Relaxed structures: Fm-3m YN(100) on C2/c BiVO4(010)

2 cells of YN(100) on 1 of BiVO4(010), with [010] along [001]; the film is strained by +4.7% and +4.6% in the plane and −1.9% along its normal. The learned potential PET-MAD placed the film on the substrate, for up to three pairs of terminations. DFT then relaxed up to 6 Å on each side of the interface, with the rest of the substrate held and the rest of the film rigid, and the same atoms of each slab alone.

The interface (8 Bi, 20 N, 32 O, 8 V and 20 Y atoms), relaxed in r2SCAN+rVV10:
88
Lattice="5.1104 0 0 0.0016 5.1177 0 0 0 60.48" pbc="T T F"
O 2.017 1.145 7.339
O 0.517 3.979 7.344
V 1.276 0.001 8.281
Bi 3.841 2.563 8.315
O 5.075 0.831 9.187
O 2.606 4.291 9.168
O 2.585 1.801 10.127
O 5.09 3.321 10.12
V 1.279 2.558 11.022
Bi 3.837 5.117 11.024
O 0.594 1.327 11.968
O 1.96 3.794 11.962
O 3.12 1.288 13.07
O 4.547 3.829 13.07
Bi 1.278 0 13.987
V 3.834 2.559 13.992
O 0 1.835 14.908
O 2.557 3.282 14.908
O 2.556 0.724 15.947
O 0.001 4.394 15.947
V 3.833 0 16.863
Bi 1.278 2.559 16.868
O 4.546 1.271 17.784
O 3.121 3.847 17.784
O 1.991 1.271 18.852
O 0.566 3.847 18.852
V 1.278 0 19.774
Bi 3.834 2.559 19.769
O 0.001 0.724 20.69
O 2.556 4.394 20.69
O 2.555 1.835 21.729
O 0.001 3.282 21.729
Bi 3.833 0 22.65
V 1.278 2.559 22.645
O 0.565 1.288 23.567
O 1.992 3.83 23.567
O 3.139 1.319 24.671
O 4.541 3.81 24.662
V 3.825 2.569 25.609
Bi 1.262 5.114 25.553
O 5.096 1.787 26.525
O 2.509 3.303 26.492
O 5.066 4.288 27.411
O 2.513 0.8 27.549
Bi 1.232 2.559 28.375
V 3.831 5.09 28.361
O 4.717 1.07 29.309
O 3.104 3.879 29.291
Y 0.239 1.058 31.592
N 0.296 3.579 31.631
Y 2.689 3.552 31.59
N 2.576 1.168 31.664
N 0.132 1.036 33.948
Y 2.754 1.029 33.941
Y 0.159 3.612 33.939
N 2.771 3.639 33.95
Y 0.175 1.05 36.334
N 2.731 1.05 36.334
N 0.176 3.609 36.334
Y 2.731 3.609 36.334
N 0.175 1.05 38.731
Y 2.731 1.05 38.731
Y 0.176 3.609 38.731
N 2.731 3.609 38.731
Y 0.175 1.05 41.128
N 2.731 1.05 41.128
N 0.176 3.609 41.128
Y 2.731 3.609 41.128
N 0.175 1.05 43.525
Y 2.731 1.05 43.525
Y 0.176 3.609 43.525
N 2.731 3.609 43.525
Y 0.175 1.05 45.922
N 2.731 1.05 45.922
N 0.176 3.609 45.922
Y 2.731 3.609 45.922
N 0.175 1.05 48.319
Y 2.731 1.05 48.319
Y 0.176 3.609 48.319
N 2.731 3.609 48.319
N 2.724 1.048 50.743
Y 0.181 1.051 50.727
N 0.169 3.607 50.743
Y 2.737 3.61 50.727
N 0.169 1.046 53.02
Y 2.731 1.046 53.041
Y 0.177 3.605 53.041
N 2.725 3.605 53.02

The strained slab of Fm-3m YN(100) alone (20 N and 20 Y atoms), relaxed in r2SCAN+rVV10:
40
Lattice="5.1104 0 0 0.0016 5.1177 0 0 0 34.56" pbc="T T F"
Y 0.184 1.037 6.572
N 2.695 1.112 6.603
Y 2.74 3.596 6.572
N 0.141 3.671 6.603
N 0.168 1.062 8.87
Y 2.729 1.056 8.89
Y 0.173 3.617 8.889
N 2.726 3.623 8.87
Y 0.17 1.063 11.288
N 2.725 1.063 11.288
N 0.171 3.622 11.288
Y 2.726 3.622 11.288
N 0.17 1.063 13.685
Y 2.725 1.063 13.685
Y 0.171 3.622 13.685
N 2.726 3.622 13.685
Y 0.17 1.063 16.082
N 2.725 1.063 16.082
N 0.171 3.622 16.082
Y 2.726 3.622 16.082
N 0.17 1.063 18.479
Y 2.725 1.063 18.479
Y 0.171 3.622 18.479
N 2.726 3.622 18.479
Y 0.17 1.063 20.875
N 2.725 1.063 20.875
N 0.171 3.622 20.875
Y 2.726 3.622 20.875
N 0.17 1.063 23.272
Y 2.725 1.063 23.272
Y 0.171 3.622 23.272
N 2.726 3.622 23.272
Y 0.175 1.064 25.68
N 2.718 1.061 25.696
N 0.164 3.62 25.696
Y 2.732 3.623 25.68
N 0.164 1.059 27.974
Y 2.726 1.059 27.995
Y 0.171 3.618 27.995
N 2.72 3.618 27.974

The interface (8 Bi, 20 N, 32 O, 8 V and 20 Y atoms), relaxed in r2SCAN+rVV10:
88
Lattice="5.1104 0 0 0.0016 5.1177 0 0 0 60.48" pbc="T T F"
O 2.406 1.825 7.335
O 0.123 3.327 7.364
V 1.275 2.559 8.29
Bi 3.843 5.098 8.321
O 0.452 1.229 9.176
O 2.111 3.873 9.187
O 3.075 1.259 10.132
O 4.592 3.86 10.133
Bi 1.28 0.001 11.036
V 3.83 2.558 11.032
O 5.068 1.871 11.972
O 2.597 3.245 11.977
O 2.556 0.724 13.064
O 0.001 4.394 13.064
V 3.833 0 13.98
Bi 1.278 2.559 13.985
O 4.546 1.271 14.902
O 3.121 3.847 14.902
O 1.991 1.271 15.97
O 0.566 3.847 15.97
V 1.278 0 16.892
Bi 3.834 2.559 16.887
O 0.001 0.724 17.808
O 2.556 4.394 17.808
O 2.555 1.835 18.846
O 0.001 3.282 18.846
Bi 3.833 0 19.767
V 1.278 2.559 19.762
O 0.565 1.288 20.684
O 1.992 3.83 20.684
O 3.12 1.288 21.752
O 4.547 3.829 21.752
Bi 1.278 0 22.669
V 3.834 2.559 22.674
O 0 1.835 23.59
O 2.557 3.282 23.59
O 2.594 0.7 24.677
O 5.089 4.403 24.665
V 3.847 0.014 25.614
Bi 1.273 2.587 25.559
O 4.567 1.336 26.492
O 3.062 3.874 26.539
O 0.447 3.912 27.397
O 2.068 1.339 27.599
V 1.237 0.006 28.377
Bi 3.833 2.627 28.395
O 5.107 0.7 29.295
O 2.315 4.199 29.322
Y 4.74 1.079 31.589
Y 2.249 3.529 31.592
N 4.774 3.478 31.623
N 2.363 1.2 31.67
Y 2.223 1.012 33.941
N 4.829 0.996 33.949
N 2.232 3.641 33.947
Y 4.802 3.614 33.938
N 2.245 1.037 36.333
Y 4.8 1.037 36.333
Y 2.245 3.596 36.333
N 4.801 3.596 36.333
Y 2.245 1.037 38.73
N 4.8 1.037 38.73
N 2.245 3.596 38.73
Y 4.801 3.596 38.73
N 2.245 1.037 41.127
Y 4.8 1.037 41.127
Y 2.245 3.596 41.127
N 4.801 3.596 41.127
Y 2.245 1.037 43.524
N 4.8 1.037 43.524
N 2.245 3.596 43.524
Y 4.801 3.596 43.524
N 2.245 1.037 45.921
Y 4.8 1.037 45.921
Y 2.245 3.596 45.921
N 4.801 3.596 45.921
Y 2.245 1.037 48.318
N 4.8 1.037 48.318
N 2.245 3.596 48.318
Y 4.801 3.596 48.318
N 2.238 1.035 50.742
Y 4.805 1.038 50.726
Y 2.251 3.597 50.726
N 4.794 3.594 50.742
Y 2.245 1.033 53.041
N 4.794 1.033 53.019
N 2.24 3.592 53.019
Y 4.801 3.591 53.041
